Relaxed structures from a DFT study of CH3C(CH2)N adsorbed on N-terminated ε-TaN(10-11)

They can include metastable forms and reference structures, such as a clean host or a free molecule. Learned potentials proposed many of the starting structures, and made any amorphous part.

A slab (C3H5N49Ta48), relaxed in rev-vdW-DF2 with the first 56 atoms held:
105
Lattice="10.7408 0 0 0 10.4199 0 0 0 25" pbc="T T F"
N 3.712 1.023 6
N 9.083 3.628 6
N 3.712 6.233 6
N 9.083 8.838 6
Ta 5.541 0 6.553
Ta 0.17 2.605 6.553
Ta 5.541 5.21 6.553
Ta 0.17 7.815 6.553
Ta 2.224 0 6.961
N 7.594 0.559 6.961
Ta 7.594 2.605 6.961
N 2.224 3.164 6.961
Ta 2.224 5.21 6.961
N 7.594 5.769 6.961
Ta 7.594 7.815 6.961
N 2.224 8.374 6.961
Ta 9.648 0 7.369
Ta 4.277 2.605 7.369
Ta 9.648 5.21 7.369
Ta 4.277 7.815 7.369
N 0.735 1.023 7.922
N 6.106 3.628 7.922
N 0.735 6.233 7.922
N 6.106 8.838 7.922
N 5.292 1.023 8.447
N 10.662 3.628 8.447
N 5.292 6.233 8.447
N 10.662 8.838 8.447
Ta 7.12 0 9
Ta 1.75 2.605 9
Ta 7.12 5.21 9
Ta 1.75 7.815 9
Ta 3.803 0 9.408
N 9.174 0.559 9.408
Ta 9.174 2.605 9.408
N 3.803 3.164 9.408
Ta 3.803 5.21 9.408
N 9.174 5.769 9.408
Ta 9.174 7.815 9.408
N 3.803 8.374 9.408
Ta 0.486 0 9.816
Ta 5.857 2.605 9.816
Ta 0.486 5.21 9.816
Ta 5.857 7.815 9.816
N 2.315 1.023 10.369
N 7.685 3.628 10.369
N 2.315 6.233 10.369
N 7.685 8.838 10.369
N 6.872 1.023 10.894
N 1.501 3.628 10.894
N 6.872 6.233 10.894
N 1.501 8.838 10.894
Ta 8.7 0 11.447
Ta 3.33 2.605 11.447
Ta 8.7 5.21 11.447
Ta 3.33 7.815 11.447
N 0.013 0.554 11.85
Ta 0.011 2.598 11.838
Ta 0.017 7.809 11.845
N 5.384 8.358 11.849
Ta 5.401 10.394 11.837
N 5.37 3.161 11.875
Ta 5.381 5.205 11.863
N 0.017 5.767 11.857
Ta 7.425 2.608 12.272
Ta 2.074 5.222 12.278
Ta 7.442 7.802 12.253
Ta 2.073 10.408 12.266
N 3.93 1.011 12.816
N 9.277 3.624 12.791
N 3.885 6.258 12.792
N 9.268 8.837 12.79
N 8.422 1.013 13.323
N 8.43 6.209 13.318
N 3.042 3.616 13.366
N 3.068 8.83 13.38
Ta 10.332 0.028 13.919
Ta 10.365 5.231 13.934
Ta 4.986 7.797 13.92
Ta 4.969 2.62 13.978
Ta 6.913 10.353 14.214
N 1.583 0.553 14.277
N 7.006 3.213 14.329
Ta 6.886 5.22 14.258
N 1.601 5.856 14.274
Ta 1.477 7.839 14.252
N 7.005 8.334 14.311
Ta 1.505 2.571 14.352
Ta 9.099 2.645 14.595
Ta 9.095 7.84 14.59
Ta 3.706 0.138 14.653
Ta 3.731 5.17 14.67
N 5.527 0.921 15.093
N 10.73 3.58 15.168
N 5.394 6.17 15.152
N 10.721 8.805 15.158
N 3.275 2.06 15.506
C 3.918 3.134 16.178
C 3.007 4.276 16.513
H 1.955 4.002 16.671
H 5.75 2.159 16.948
C 4.975 2.87 17.248
H 3.365 4.89 17.355
H 5.447 3.821 17.535
H 4.46 2.471 18.141

A slab (C3H5N49Ta48), relaxed in rev-vdW-DF2 with the first 56 atoms held:
105
Lattice="10.7408 0 0 0 10.4199 0 0 0 25" pbc="T T F"
N 3.712 1.023 6
N 9.083 3.628 6
N 3.712 6.233 6
N 9.083 8.838 6
Ta 5.541 0 6.553
Ta 0.17 2.605 6.553
Ta 5.541 5.21 6.553
Ta 0.17 7.815 6.553
Ta 2.224 0 6.961
N 7.594 0.559 6.961
Ta 7.594 2.605 6.961
N 2.224 3.164 6.961
Ta 2.224 5.21 6.961
N 7.594 5.769 6.961
Ta 7.594 7.815 6.961
N 2.224 8.374 6.961
Ta 9.648 0 7.369
Ta 4.277 2.605 7.369
Ta 9.648 5.21 7.369
Ta 4.277 7.815 7.369
N 0.735 1.023 7.922
N 6.106 3.628 7.922
N 0.735 6.233 7.922
N 6.106 8.838 7.922
N 5.292 1.023 8.447
N 10.662 3.628 8.447
N 5.292 6.233 8.447
N 10.662 8.838 8.447
Ta 7.12 0 9
Ta 1.75 2.605 9
Ta 7.12 5.21 9
Ta 1.75 7.815 9
Ta 3.803 0 9.408
N 9.174 0.559 9.408
Ta 9.174 2.605 9.408
N 3.803 3.164 9.408
Ta 3.803 5.21 9.408
N 9.174 5.769 9.408
Ta 9.174 7.815 9.408
N 3.803 8.374 9.408
Ta 0.486 0 9.816
Ta 5.857 2.605 9.816
Ta 0.486 5.21 9.816
Ta 5.857 7.815 9.816
N 2.315 1.023 10.369
N 7.685 3.628 10.369
N 2.315 6.233 10.369
N 7.685 8.838 10.369
N 6.872 1.023 10.894
N 1.501 3.628 10.894
N 6.872 6.233 10.894
N 1.501 8.838 10.894
Ta 8.7 0 11.447
Ta 3.33 2.605 11.447
Ta 8.7 5.21 11.447
Ta 3.33 7.815 11.447
Ta 0.022 2.584 11.847
Ta 5.381 5.208 11.843
N 0.013 5.768 11.836
Ta 5.39 10.411 11.849
N 0.005 0.544 11.864
N 5.388 3.168 11.858
Ta 0.008 7.818 11.859
N 5.386 8.369 11.86
Ta 7.455 2.601 12.272
Ta 2.069 5.213 12.269
Ta 7.442 7.82 12.266
Ta 2.059 10.412 12.267
N 3.901 1.022 12.798
N 9.287 3.617 12.802
N 3.904 6.236 12.796
N 9.256 8.849 12.815
N 3.046 3.598 13.337
N 8.439 6.201 13.295
N 3.044 8.818 13.329
N 8.422 1.014 13.387
Ta 4.984 2.643 13.93
Ta 10.379 5.195 13.865
Ta 4.976 7.832 13.942
Ta 10.326 10.398 13.945
Ta 1.504 2.564 14.246
N 1.615 0.544 14.331
N 6.989 3.249 14.257
Ta 6.897 5.243 14.34
N 1.641 5.817 14.319
Ta 1.485 7.821 14.263
N 6.989 8.403 14.305
Ta 6.858 10.414 14.261
Ta 3.727 0.03 14.594
Ta 3.745 5.241 14.598
Ta 9.064 2.688 14.716
Ta 9.031 7.727 14.681
N 5.376 0.984 15.149
N 0.063 3.589 15.112
N 5.346 6.211 15.187
N 10.695 8.717 15.172
N 8.459 5.984 15.82
H 7.305 3.617 16.742
C 8.905 5.075 16.694
C 8.399 3.718 16.789
H 10.595 6.334 17.2
H 8.814 3.162 17.64
H 0.04 4.599 17.636
C 10.074 5.439 17.57
H 9.701 5.647 18.587

A slab (C3H5N49Ta48), relaxed in rev-vdW-DF2 with the first 56 atoms held:
105
Lattice="10.7408 0 0 0 10.4199 0 0 0 25" pbc="T T F"
N 3.712 1.023 6
N 9.083 3.628 6
N 3.712 6.233 6
N 9.083 8.838 6
Ta 5.541 0 6.553
Ta 0.17 2.605 6.553
Ta 5.541 5.21 6.553
Ta 0.17 7.815 6.553
Ta 2.224 0 6.961
N 7.594 0.559 6.961
Ta 7.594 2.605 6.961
N 2.224 3.164 6.961
Ta 2.224 5.21 6.961
N 7.594 5.769 6.961
Ta 7.594 7.815 6.961
N 2.224 8.374 6.961
Ta 9.648 0 7.369
Ta 4.277 2.605 7.369
Ta 9.648 5.21 7.369
Ta 4.277 7.815 7.369
N 0.735 1.023 7.922
N 6.106 3.628 7.922
N 0.735 6.233 7.922
N 6.106 8.838 7.922
N 5.292 1.023 8.447
N 10.662 3.628 8.447
N 5.292 6.233 8.447
N 10.662 8.838 8.447
Ta 7.12 0 9
Ta 1.75 2.605 9
Ta 7.12 5.21 9
Ta 1.75 7.815 9
Ta 3.803 0 9.408
N 9.174 0.559 9.408
Ta 9.174 2.605 9.408
N 3.803 3.164 9.408
Ta 3.803 5.21 9.408
N 9.174 5.769 9.408
Ta 9.174 7.815 9.408
N 3.803 8.374 9.408
Ta 0.486 0 9.816
Ta 5.857 2.605 9.816
Ta 0.486 5.21 9.816
Ta 5.857 7.815 9.816
N 2.315 1.023 10.369
N 7.685 3.628 10.369
N 2.315 6.233 10.369
N 7.685 8.838 10.369
N 6.872 1.023 10.894
N 1.501 3.628 10.894
N 6.872 6.233 10.894
N 1.501 8.838 10.894
Ta 8.7 0 11.447
Ta 3.33 2.605 11.447
Ta 8.7 5.21 11.447
Ta 3.33 7.815 11.447
Ta 0.016 2.597 11.843
Ta 5.393 5.192 11.85
N 0.017 0.556 11.86
N 5.383 3.149 11.853
N 0.011 5.763 11.859
Ta 0.02 7.805 11.863
N 5.373 8.367 11.872
Ta 5.383 10.407 11.854
Ta 2.078 0.008 12.262
Ta 7.439 2.606 12.259
Ta 2.07 5.209 12.269
Ta 7.417 7.812 12.28
N 3.89 1.027 12.8
N 9.275 3.629 12.794
N 3.917 6.227 12.811
N 9.267 8.84 12.805
N 8.418 1.008 13.319
N 3.049 3.602 13.313
N 8.419 6.214 13.34
N 3.027 8.818 13.33
Ta 10.352 0.031 13.935
Ta 4.98 2.585 13.917
Ta 10.349 5.233 13.937
Ta 4.938 7.779 13.981
Ta 6.884 10.415 14.247
N 1.596 0.629 14.271
Ta 1.489 2.627 14.263
N 7.005 3.175 14.312
Ta 6.877 5.18 14.263
N 1.649 5.791 14.337
Ta 1.493 7.798 14.278
N 6.976 8.397 14.345
Ta 9.098 2.634 14.593
Ta 3.746 5.161 14.599
Ta 9.111 7.852 14.598
Ta 3.634 0.007 14.725
N 5.396 0.946 15.112
N 10.735 3.586 15.162
N 5.381 6.094 15.181
N 0.007 8.803 15.166
N 3.99 8.624 15.683
C 4.079 9.353 16.823
H 1.99 9.929 16.802
C 3.01 10.257 17.028
H 6.195 9.009 17.065
C 5.332 9.355 17.651
H 3.103 0.624 17.779
H 5.537 10.353 18.061
H 5.196 8.658 18.494

A slab (C3H5N49Ta48), relaxed in rev-vdW-DF2 with the first 56 atoms held:
105
Lattice="10.7408 0 0 0 10.4199 0 0 0 25" pbc="T T F"
N 3.712 1.023 6
N 9.083 3.628 6
N 3.712 6.233 6
N 9.083 8.838 6
Ta 5.541 0 6.553
Ta 0.17 2.605 6.553
Ta 5.541 5.21 6.553
Ta 0.17 7.815 6.553
Ta 2.224 0 6.961
N 7.594 0.559 6.961
Ta 7.594 2.605 6.961
N 2.224 3.164 6.961
Ta 2.224 5.21 6.961
N 7.594 5.769 6.961
Ta 7.594 7.815 6.961
N 2.224 8.374 6.961
Ta 9.648 0 7.369
Ta 4.277 2.605 7.369
Ta 9.648 5.21 7.369
Ta 4.277 7.815 7.369
N 0.735 1.023 7.922
N 6.106 3.628 7.922
N 0.735 6.233 7.922
N 6.106 8.838 7.922
N 5.292 1.023 8.447
N 10.662 3.628 8.447
N 5.292 6.233 8.447
N 10.662 8.838 8.447
Ta 7.12 0 9
Ta 1.75 2.605 9
Ta 7.12 5.21 9
Ta 1.75 7.815 9
Ta 3.803 0 9.408
N 9.174 0.559 9.408
Ta 9.174 2.605 9.408
N 3.803 3.164 9.408
Ta 3.803 5.21 9.408
N 9.174 5.769 9.408
Ta 9.174 7.815 9.408
N 3.803 8.374 9.408
Ta 0.486 0 9.816
Ta 5.857 2.605 9.816
Ta 0.486 5.21 9.816
Ta 5.857 7.815 9.816
N 2.315 1.023 10.369
N 7.685 3.628 10.369
N 2.315 6.233 10.369
N 7.685 8.838 10.369
N 6.872 1.023 10.894
N 1.501 3.628 10.894
N 6.872 6.233 10.894
N 1.501 8.838 10.894
Ta 8.7 0 11.447
Ta 3.33 2.605 11.447
Ta 8.7 5.21 11.447
Ta 3.33 7.815 11.447
Ta 5.392 5.196 11.849
Ta 0.011 7.813 11.84
N 0.008 0.559 11.856
Ta 0.018 2.6 11.85
N 5.377 3.155 11.863
N 0.021 5.772 11.861
N 5.38 8.36 11.867
Ta 5.385 10.409 11.862
Ta 2.062 0.021 12.262
Ta 7.433 2.599 12.264
Ta 2.087 5.208 12.277
Ta 7.433 7.812 12.269
N 3.89 1.03 12.812
N 9.271 3.632 12.797
N 3.91 6.231 12.829
N 9.274 8.837 12.796
N 3.042 8.846 13.245
N 8.418 1.004 13.329
N 8.426 6.212 13.338
N 3.049 3.601 13.378
Ta 10.351 0.016 13.939
Ta 4.971 2.587 13.942
Ta 10.367 5.254 13.933
Ta 4.954 7.811 13.947
Ta 6.871 5.179 14.237
N 1.621 0.595 14.315
Ta 1.472 2.599 14.26
N 6.996 3.157 14.324
N 1.634 5.842 14.28
Ta 1.54 7.851 14.329
N 6.989 8.406 14.322
Ta 6.872 10.417 14.263
Ta 9.095 2.637 14.59
Ta 9.107 7.853 14.596
Ta 3.699 10.34 14.623
Ta 3.709 5.226 14.715
N 5.435 6.163 15.113
N 5.352 0.913 15.163
N 10.736 3.596 15.155
N 10.731 8.807 15.177
N 3.392 8.336 15.579
C 2.916 7.604 16.613
C 3.157 6.127 16.716
H 2.317 5.661 17.26
H 4.067 5.959 17.329
H 1.858 9.303 17.44
C 2.269 8.333 17.759
H 1.472 7.732 18.217
H 3.027 8.52 18.542

A slab (C3H5N49Ta48), relaxed in rev-vdW-DF2 with the first 56 atoms held:
105
Lattice="10.7408 0 0 0 10.4199 0 0 0 25" pbc="T T F"
N 3.712 1.023 6
N 9.083 3.628 6
N 3.712 6.233 6
N 9.083 8.838 6
Ta 5.541 0 6.553
Ta 0.17 2.605 6.553
Ta 5.541 5.21 6.553
Ta 0.17 7.815 6.553
Ta 2.224 0 6.961
N 7.594 0.559 6.961
Ta 7.594 2.605 6.961
N 2.224 3.164 6.961
Ta 2.224 5.21 6.961
N 7.594 5.769 6.961
Ta 7.594 7.815 6.961
N 2.224 8.374 6.961
Ta 9.648 0 7.369
Ta 4.277 2.605 7.369
Ta 9.648 5.21 7.369
Ta 4.277 7.815 7.369
N 0.735 1.023 7.922
N 6.106 3.628 7.922
N 0.735 6.233 7.922
N 6.106 8.838 7.922
N 5.292 1.023 8.447
N 10.662 3.628 8.447
N 5.292 6.233 8.447
N 10.662 8.838 8.447
Ta 7.12 0 9
Ta 1.75 2.605 9
Ta 7.12 5.21 9
Ta 1.75 7.815 9
Ta 3.803 0 9.408
N 9.174 0.559 9.408
Ta 9.174 2.605 9.408
N 3.803 3.164 9.408
Ta 3.803 5.21 9.408
N 9.174 5.769 9.408
Ta 9.174 7.815 9.408
N 3.803 8.374 9.408
Ta 0.486 0 9.816
Ta 5.857 2.605 9.816
Ta 0.486 5.21 9.816
Ta 5.857 7.815 9.816
N 2.315 1.023 10.369
N 7.685 3.628 10.369
N 2.315 6.233 10.369
N 7.685 8.838 10.369
N 6.872 1.023 10.894
N 1.501 3.628 10.894
N 6.872 6.233 10.894
N 1.501 8.838 10.894
Ta 8.7 0 11.447
Ta 3.33 2.605 11.447
Ta 8.7 5.21 11.447
Ta 3.33 7.815 11.447
Ta 5.386 5.202 11.844
Ta 0.023 7.797 11.85
N 0.003 0.552 11.872
Ta 0.013 2.592 11.853
N 5.387 3.161 11.86
N 0.012 5.754 11.853
N 5.381 8.368 11.859
Ta 5.39 10.41 11.863
Ta 7.448 2.613 12.261
Ta 2.069 5.211 12.259
Ta 7.441 7.814 12.269
Ta 2.046 10.416 12.28
N 3.896 1.025 12.806
N 9.26 3.632 12.8
N 3.905 6.234 12.794
N 9.287 8.832 12.811
N 8.397 1.003 13.329
N 3.048 3.613 13.319
N 8.419 6.207 13.313
N 3.048 8.819 13.34
Ta 4.982 2.636 13.935
Ta 10.35 5.189 13.917
Ta 4.979 7.838 13.937
Ta 10.308 10.384 13.981
Ta 1.513 2.6 14.247
N 1.605 0.582 14.345
N 6.966 3.234 14.271
Ta 6.86 5.232 14.263
N 1.635 5.78 14.312
Ta 1.506 7.785 14.263
N 7.019 8.396 14.337
Ta 6.864 10.403 14.278
Ta 3.74 0.036 14.598
Ta 3.727 5.24 14.593
Ta 9.116 7.766 14.599
Ta 9.003 2.612 14.724
N 0.025 3.55 15.112
N 5.377 0.987 15.166
N 5.365 6.191 15.162
N 0.01 8.7 15.181
N 9.353 0.807 15.682
C 9.443 1.537 16.822
H 7.355 2.11 16.798
C 8.373 2.439 17.028
H 0.822 1.204 17.059
C 10.697 1.54 17.648
H 8.463 3.226 17.779
H 0.156 2.535 18.067
H 10.567 0.834 18.485
